Relaxed surfaces of In2AlAsSe3 (Cm)

Miller indices refer to the conventional cell with roughly a = 13.9 Å, b = 4.1 Å, c = 7.2 Å, beta = 98.5°. A slab's termination, or an adsorbate's site, needn't be the most stable one. Unless it was free, the lattice is the bulk crystal's, which may come from another functional.

A (100) slab (2 Al, 2 As, 4 In and 6 Se atoms), relaxed in r2SCAN+rVV10 with the first 5 atoms held:
14
Lattice="4.0073 0 0 0 6.9303 0 0 0 27.3854" pbc="T T F"
In 2.004 3.424 13.003
Se 0 5.016 13.608
Se 2.004 1.041 13.777
Al 2.004 1.303 16.071
In 0 4.819 16.183
Se 0 4.095 7.373
In 2.004 5.514 8.671
Al 0 2.651 9.326
Se 0 0.263 9.407
As 2.004 3.5 10.439
As 0 2.365 17.017
Se 2.004 6.107 17.331
In 0 2.386 19.585
Se 2.004 2.394 21.093

A (010) slab (6 Al, 6 As, 12 In and 18 Se atoms), relaxed in r2SCAN+rVV10 with the first 14 atoms held:
42
Lattice="6.9303 0 0 -2.1408 13.2148 0 0 0 24.3582" pbc="T T F"
In 0.029 0.036 11.177
As 4.509 0.849 11.177
In 4.494 3.463 11.177
Se 2.112 4.238 11.177
Al 2.373 6.532 11.177
Se 0.243 7.702 11.177
Se 5.016 10.676 11.177
Se 1.314 1.095 13.181
Se 6.087 4.068 13.181
In -1.041 6.644 13.181
As 3.439 7.456 13.181
In 3.424 10.071 13.181
Se 1.041 10.845 13.181
Al 1.303 13.139 13.181
Se 2.792 4.666 6.088
As 4.262 0.757 6.867
Se 0.179 7.444 6.883
Se 4.951 10.656 6.995
In 4.366 3.249 7.449
Al 2.183 6.45 7.402
In 4.435 13.049 7.448
In -0.97 6.729 9.037
In 3.475 10.09 9.028
Se 1.273 1.094 9.097
Se 1.074 10.855 9.115
Al 1.309 13.164 9.082
Se 6.103 4.095 9.156
As 3.474 7.448 9.18
As 4.545 0.841 15.178
Se 2.144 4.248 15.243
Se 5.032 10.702 15.202
In 0.1 0.121 15.322
In 4.546 3.482 15.33
Al 2.379 6.557 15.276
Se 0.202 7.701 15.261
In 5.506 6.442 16.91
In 3.295 9.856 16.909
Al 1.113 13.058 16.956
Se 6.021 4.049 17.363
Se 1.249 0.836 17.475
As 3.191 7.365 17.491
Se 1.722 11.273 18.27

A (310) slab (4 Al, 4 As, 8 In and 12 Se atoms), relaxed in r2SCAN+rVV10 with the first 11 atoms held:
28
Lattice="6.9303 0 0 -1.0704 8.9325 0 0 0 27.1602" pbc="T T F"
In 3.424 3.405 11.209
Se 1.041 3.977 11.73
In 4.819 7.105 11.867
As 2.369 7.706 12.414
Se 5.016 2.504 13.098
Al 1.303 5.674 13.274
Se 6.103 6.54 14.062
In 3.424 0.708 14.173
Se 1.041 1.281 14.695
In 4.819 4.409 14.832
As 2.369 5.01 15.378
Se 5.031 8.06 7.121
In 3.566 6.507 8.468
Se 1.111 6.755 8.682
In 5.552 0.734 9.018
As 3.222 1.701 9.218
Se 5.083 5.175 10.103
Al 1.349 8.526 10.257
Se 0.236 0.355 11.062
Se 3.93 8.807 16.123
Al 1.3 2.949 16.367
In 2.194 7.097 16.914
Se 6.046 3.823 17.032
In 4.631 1.754 18.022
As 2.278 2.64 18.574
Se 0.439 7.259 18.647
Al 1.05 0.613 18.899
Se 5.931 0.746 19.965

A (010) slab (9 Al, 9 As, 18 In and 27 Se atoms), relaxed in r2SCAN+rVV10 with the first 21 atoms held:
63
Lattice="6.9303 0 0 -2.1408 13.2148 0 0 0 30.3691" pbc="T T F"
Se 1.314 1.095 13.181
Se 6.087 4.068 13.181
In -1.041 6.644 13.181
As 3.439 7.456 13.181
In 3.424 10.071 13.181
Se 1.041 10.845 13.181
Al 1.303 13.139 13.181
In 0.029 0.036 15.185
As 4.509 0.849 15.185
In 4.494 3.463 15.185
Se 2.112 4.238 15.185
Al 2.373 6.532 15.185
Se 0.243 7.702 15.185
Se 5.016 10.676 15.185
Se 1.314 1.095 17.188
Se 6.087 4.068 17.188
In -1.041 6.644 17.188
As 3.439 7.456 17.188
In 3.424 10.071 17.188
Se 1.041 10.845 17.188
Al 1.303 13.139 17.188
Se 2.879 4.774 6.014
As 4.194 0.828 6.823
Se 0.173 7.449 6.859
Se 4.91 10.728 6.926
Al 2.188 6.481 7.389
In 4.362 13.107 7.4
In 4.304 3.307 7.476
In -0.985 6.736 9.005
In 3.448 10.138 8.964
Se 1.029 10.852 9.033
Al 1.234 13.157 8.994
Se 1.216 1.105 9.075
Se 6.108 4.108 9.137
As 3.479 7.513 9.149
Se 2.188 4.278 10.82
As 4.447 0.802 11.103
Al 2.389 6.586 11.141
Se 0.237 7.698 11.148
Se 4.975 10.667 11.128
In 0.003 0.032 11.16
In 4.542 3.405 11.178
In 0.003 0.032 19.209
In 4.542 3.405 19.191
Al 2.389 6.586 19.228
Se 0.237 7.698 19.221
Se 4.975 10.667 19.241
As 4.447 0.802 19.266
Se 2.188 4.278 19.549
Se 6.108 4.108 21.232
As 3.479 7.513 21.22
Se 1.216 1.105 21.294
Se 1.029 10.852 21.337
In -0.985 6.736 21.364
In 3.448 10.138 21.405
Al 1.234 13.157 21.375
In 4.304 3.307 22.893
Al 2.188 6.481 22.98
In 4.362 13.107 22.969
Se 4.91 10.728 23.443
As 4.194 0.828 23.546
Se 0.173 7.449 23.51
Se 2.879 4.774 24.355
